Relaxed structures from a DFT study of H2 adsorbed on fluorinated monoclinic ZrO2(-111), with 18.0 F per nm²

They can include metastable forms and reference structures, such as a clean host or a free molecule. Learned potentials proposed many of the starting structures, and made any amorphous part.

A slab (F48H2O48Zr36), relaxed in r2SCAN+rVV10 with the first 48 atoms held:
134
Lattice="11.9703 0 0 -4.9808 11.1149 0 0 0 28" pbc="T T F"
F 9.416 1.998 5.005
F 3.769 5.708 5.004
F -1.879 9.416 5
F 6.556 1.361 5.582
F 0.907 5.067 5.582
F 7.224 8.771 5.582
F 2.499 2.95 5.812
F 8.819 6.657 5.812
F 3.168 10.36 5.813
F -0.054 2.424 5.918
F 6.268 6.127 5.92
F 0.618 9.832 5.919
F 1.662 0.015 6.116
F 7.983 3.722 6.116
F 2.332 7.427 6.116
F 10.669 0.321 6.457
F 5.018 4.027 6.457
F -0.633 7.733 6.457
Zr 9.733 2.516 6.792
Zr 4.082 6.221 6.792
Zr -1.568 9.925 6.79
O 4.276 0.652 6.855
O -1.375 4.358 6.854
O 4.945 8.062 6.856
Zr 6.382 0.217 7.083
Zr 0.731 3.923 7.081
Zr 7.05 7.628 7.082
Zr 3.832 2.529 7.253
Zr -1.818 6.235 7.253
Zr 4.502 9.94 7.253
F 8.421 0.907 7.529
F 2.77 4.612 7.528
F -2.88 8.319 7.529
Zr 0.495 0.382 7.725
Zr 6.815 4.087 7.724
Zr 1.165 7.793 7.724
F 1.828 2.098 7.913
F 8.149 5.802 7.914
F 2.499 9.507 7.915
O 5.924 2.207 7.965
O 0.273 5.912 7.965
O 6.593 9.617 7.966
O -0.662 2.122 8.224
O 5.658 5.827 8.225
O 0.008 9.533 8.225
O 8.57 3.279 8.473
O 2.92 6.984 8.473
O -2.73 10.69 8.473
O 3.851 2.964 9.198
O -1.799 6.671 9.198
O 4.521 10.374 9.202
O 6.658 0.242 9.516
O 1.005 3.946 9.512
O 7.325 7.652 9.514
O 0.223 0.289 9.84
O 6.544 3.993 9.84
O 0.894 7.699 9.839
Zr 5.557 2.02 10.126
Zr -0.093 5.725 10.125
Zr 6.227 9.43 10.13
O 4.252 0.462 10.311
Zr -0.284 2.362 10.337
O -1.399 4.166 10.308
Zr 6.036 6.067 10.337
O 4.922 7.872 10.315
Zr 0.386 9.772 10.338
Zr 8.607 3.541 10.542
Zr 2.956 7.245 10.544
Zr -2.694 10.951 10.544
O 9.721 1.736 10.565
O 4.07 5.441 10.562
O -1.579 9.146 10.566
Zr 2.768 3.883 10.749
Zr -2.881 7.588 10.749
Zr 8.421 0.176 10.755
O 1.779 1.909 11.033
O 8.098 5.613 11.033
O 2.451 9.316 11.036
O 7.321 1.957 11.373
O 1.668 5.663 11.366
O -3.979 9.368 11.368
O 4.476 2.937 11.68
O -1.173 6.638 11.681
O 5.146 10.345 11.694
O -0.254 2.623 12.405
O 6.063 6.316 12.405
O 0.419 10.03 12.406
O 2.667 0.085 12.657
O 8.987 3.789 12.655
O 3.333 7.486 12.657
O 2.399 3.695 12.902
O -3.25 7.395 12.9
O 3.07 11.1 12.91
F 0.18 0.104 12.962
F 6.5 3.802 12.968
F 0.848 7.508 12.97
Zr 1.511 1.819 13.145
Zr 7.83 5.522 13.146
Zr 2.181 9.224 13.147
F 6.228 8.677 13.348
F 5.548 1.281 13.35
F -0.097 4.981 13.356
Zr 4.491 3.366 13.626
Zr -1.157 7.067 13.626
Zr 5.171 10.773 13.639
Zr 7.595 1.975 13.784
Zr 1.945 5.679 13.8
Zr -3.7 9.381 13.798
O 9.7 1.539 14.006
O 4.049 5.245 14.021
O -1.592 8.949 14.006
Zr -1.414 3.383 14.099
Zr 4.907 7.087 14.099
Zr -0.741 10.795 14.102
F 3.297 1.878 14.43
F -2.35 5.576 14.429
F 3.978 9.272 14.418
F 0.34 2.171 14.757
F 6.665 5.884 14.758
F 1.016 9.588 14.76
F 8.393 3.455 14.968
F 2.742 7.167 14.973
F 6.561 10.324 15.044
F -2.887 10.862 14.975
F 5.828 2.949 15.064
F 0.186 6.643 15.065
F 7.394 0.833 15.285
F 1.774 4.522 15.292
F 8.121 8.214 15.288
F 4.57 0.201 15.886
F -1.09 3.893 15.886
F 5.238 7.611 15.883
H 9.181 0.075 16.62
H 4.865 10.874 16.739

A slab (F48H2O48Zr36), relaxed in r2SCAN+rVV10 with the first 48 atoms held:
134
Lattice="11.9703 0 0 -4.9808 11.1149 0 0 0 28" pbc="T T F"
F 9.416 1.998 5.005
F 3.769 5.708 5.004
F -1.879 9.416 5
F 6.556 1.361 5.582
F 0.907 5.067 5.582
F 7.224 8.771 5.582
F 2.499 2.95 5.812
F 8.819 6.657 5.812
F 3.168 10.36 5.813
F -0.054 2.424 5.918
F 6.268 6.127 5.92
F 0.618 9.832 5.919
F 1.662 0.015 6.116
F 7.983 3.722 6.116
F 2.332 7.427 6.116
F 10.669 0.321 6.457
F 5.018 4.027 6.457
F -0.633 7.733 6.457
Zr 9.733 2.516 6.792
Zr 4.082 6.221 6.792
Zr -1.568 9.925 6.79
O 4.276 0.652 6.855
O -1.375 4.358 6.854
O 4.945 8.062 6.856
Zr 6.382 0.217 7.083
Zr 0.731 3.923 7.081
Zr 7.05 7.628 7.082
Zr 3.832 2.529 7.253
Zr -1.818 6.235 7.253
Zr 4.502 9.94 7.253
F 8.421 0.907 7.529
F 2.77 4.612 7.528
F -2.88 8.319 7.529
Zr 0.495 0.382 7.725
Zr 6.815 4.087 7.724
Zr 1.165 7.793 7.724
F 1.828 2.098 7.913
F 8.149 5.802 7.914
F 2.499 9.507 7.915
O 5.924 2.207 7.965
O 0.273 5.912 7.965
O 6.593 9.617 7.966
O -0.662 2.122 8.224
O 5.658 5.827 8.225
O 0.008 9.533 8.225
O 8.57 3.279 8.473
O 2.92 6.984 8.473
O -2.73 10.69 8.473
O 3.851 2.965 9.198
O -1.799 6.669 9.202
O 4.521 10.374 9.198
O 6.655 0.241 9.512
O 1.004 3.947 9.514
O 7.327 7.652 9.517
O 0.224 0.288 9.84
O 6.544 3.994 9.839
O 0.893 7.698 9.84
Zr 5.558 2.019 10.125
Zr -0.093 5.725 10.129
Zr 6.226 9.43 10.127
O 4.251 0.461 10.309
Zr -0.284 2.362 10.337
O -1.398 4.167 10.314
Zr 6.037 6.067 10.338
O 4.921 7.871 10.311
Zr 0.385 9.772 10.337
Zr 8.606 3.539 10.544
Zr 2.957 7.245 10.545
Zr -2.693 10.951 10.542
O 9.72 1.736 10.562
O 4.071 5.441 10.566
O -1.58 9.145 10.565
Zr 8.419 0.178 10.749
Zr 2.77 3.883 10.749
Zr -2.88 7.586 10.755
O 1.778 1.908 11.033
O 8.101 5.611 11.036
O 2.448 9.318 11.034
O 7.318 1.958 11.366
O 1.671 5.663 11.368
O -3.98 9.367 11.374
O 4.477 2.933 11.681
O -1.174 6.64 11.694
O 5.145 10.347 11.681
O -0.258 2.61 12.405
O 6.069 6.324 12.406
O 0.415 10.032 12.405
O 2.667 0.084 12.655
O 8.983 3.781 12.657
O 3.337 7.495 12.657
O 2.4 3.69 12.9
O -3.25 7.394 12.91
O 3.068 11.105 12.903
F 0.18 0.097 12.969
F 6.498 3.802 12.97
F 0.849 7.514 12.962
Zr 1.51 1.817 13.145
Zr 7.831 5.519 13.147
Zr 2.181 9.229 13.145
F -0.092 4.971 13.348
F 5.553 1.276 13.356
F 6.216 8.691 13.35
Zr 4.493 3.362 13.626
Zr -1.149 7.067 13.638
Zr 5.161 10.776 13.627
Zr 7.594 1.974 13.801
Zr 1.949 5.675 13.799
Zr -3.707 9.384 13.784
O 9.698 1.541 14.021
O 4.058 5.244 14.006
O -1.602 8.948 14.008
Zr -1.413 3.382 14.099
Zr 4.909 7.089 14.102
Zr -0.745 10.793 14.098
F 3.3 1.871 14.429
F -2.342 5.566 14.418
F 3.967 9.287 14.43
F 0.345 2.179 14.758
F 6.666 5.882 14.76
F 1.01 9.58 14.758
F 8.392 3.463 14.973
F 0.242 6.616 15.043
F 2.763 7.157 14.975
F -2.907 10.863 14.968
F 5.836 2.937 15.065
F 6.497 10.359 15.065
F 7.424 0.817 15.293
F 1.802 4.507 15.288
F 8.059 8.241 15.284
F 4.56 0.189 15.886
F -1.081 3.907 15.882
F 5.238 7.609 15.886
H -2.114 7.489 16.617
H -1.451 7.164 16.722

A slab (F48H2O48Zr36), relaxed in r2SCAN+rVV10 with the first 48 atoms held:
134
Lattice="11.9703 0 0 -4.9808 11.1149 0 0 0 28" pbc="T T F"
F 9.416 1.998 5.005
F 3.769 5.708 5.004
F -1.879 9.416 5
F 6.556 1.361 5.582
F 0.907 5.067 5.582
F 7.224 8.771 5.582
F 2.499 2.95 5.812
F 8.819 6.657 5.812
F 3.168 10.36 5.813
F -0.054 2.424 5.918
F 6.268 6.127 5.92
F 0.618 9.832 5.919
F 1.662 0.015 6.116
F 7.983 3.722 6.116
F 2.332 7.427 6.116
F 10.669 0.321 6.457
F 5.018 4.027 6.457
F -0.633 7.733 6.457
Zr 9.733 2.516 6.792
Zr 4.082 6.221 6.792
Zr -1.568 9.925 6.79
O 4.276 0.652 6.855
O -1.375 4.358 6.854
O 4.945 8.062 6.856
Zr 6.382 0.217 7.083
Zr 0.731 3.923 7.081
Zr 7.05 7.628 7.082
Zr 3.832 2.529 7.253
Zr -1.818 6.235 7.253
Zr 4.502 9.94 7.253
F 8.421 0.907 7.529
F 2.77 4.612 7.528
F -2.88 8.319 7.529
Zr 0.495 0.382 7.725
Zr 6.815 4.087 7.724
Zr 1.165 7.793 7.724
F 1.828 2.098 7.913
F 8.149 5.802 7.914
F 2.499 9.507 7.915
O 5.924 2.207 7.965
O 0.273 5.912 7.965
O 6.593 9.617 7.966
O -0.662 2.122 8.224
O 5.658 5.827 8.225
O 0.008 9.533 8.225
O 8.57 3.279 8.473
O 2.92 6.984 8.473
O -2.73 10.69 8.473
O 3.851 2.964 9.198
O -1.799 6.671 9.198
O 4.521 10.374 9.202
O 6.658 0.242 9.516
O 1.005 3.946 9.512
O 7.325 7.652 9.514
O 0.223 0.289 9.84
O 6.544 3.992 9.84
O 0.894 7.699 9.839
Zr 5.557 2.02 10.126
Zr -0.093 5.725 10.125
Zr 6.227 9.43 10.129
O 4.252 0.462 10.311
Zr -0.284 2.362 10.337
O -1.399 4.166 10.308
Zr 6.036 6.067 10.336
O 4.922 7.872 10.315
Zr 0.387 9.772 10.338
Zr 8.607 3.541 10.542
Zr 2.956 7.245 10.544
Zr -2.694 10.951 10.544
O 9.72 1.736 10.565
O 4.07 5.441 10.562
O -1.579 9.146 10.566
Zr 2.768 3.884 10.749
Zr -2.88 7.588 10.749
Zr 8.421 0.176 10.755
O 1.778 1.909 11.034
O 8.098 5.613 11.033
O 2.45 9.316 11.036
O 7.321 1.957 11.373
O 1.668 5.663 11.366
O -3.979 9.368 11.368
O 4.476 2.937 11.68
O -1.173 6.638 11.681
O 5.146 10.345 11.694
O -0.254 2.623 12.405
O 6.063 6.316 12.405
O 0.419 10.03 12.406
O 2.667 0.086 12.657
O 8.987 3.789 12.655
O 3.333 7.486 12.657
O 2.399 3.695 12.902
O -3.25 7.395 12.9
O 3.07 11.099 12.91
F 0.179 0.105 12.962
F 6.5 3.802 12.968
F 0.848 7.508 12.97
Zr 1.511 1.819 13.145
Zr 7.83 5.522 13.145
Zr 2.181 9.224 13.147
F 5.547 1.282 13.35
F 6.228 8.677 13.347
F -0.098 4.981 13.356
Zr 4.491 3.366 13.626
Zr -1.157 7.067 13.626
Zr 5.171 10.773 13.639
Zr 7.594 1.975 13.783
Zr 1.944 5.68 13.8
Zr -3.701 9.381 13.799
O 9.699 1.539 14.006
O 4.048 5.246 14.021
O -1.592 8.949 14.005
Zr -1.414 3.383 14.099
Zr 4.907 7.087 14.098
Zr -0.741 10.795 14.102
F 3.297 1.878 14.43
F -2.35 5.576 14.429
F 3.978 9.272 14.418
F 0.34 2.17 14.757
F 6.665 5.884 14.758
F 1.016 9.588 14.76
F 8.394 3.454 14.968
F 2.742 7.168 14.973
F 6.563 10.322 15.043
F -2.887 10.862 14.975
F 5.828 2.949 15.064
F 0.186 6.643 15.065
F 7.391 0.832 15.283
F 1.774 4.522 15.292
F 8.123 8.213 15.287
F 4.569 0.2 15.886
F -1.09 3.893 15.886
F 5.239 7.612 15.882
H 9.192 0.087 16.61
H 4.873 10.876 16.719
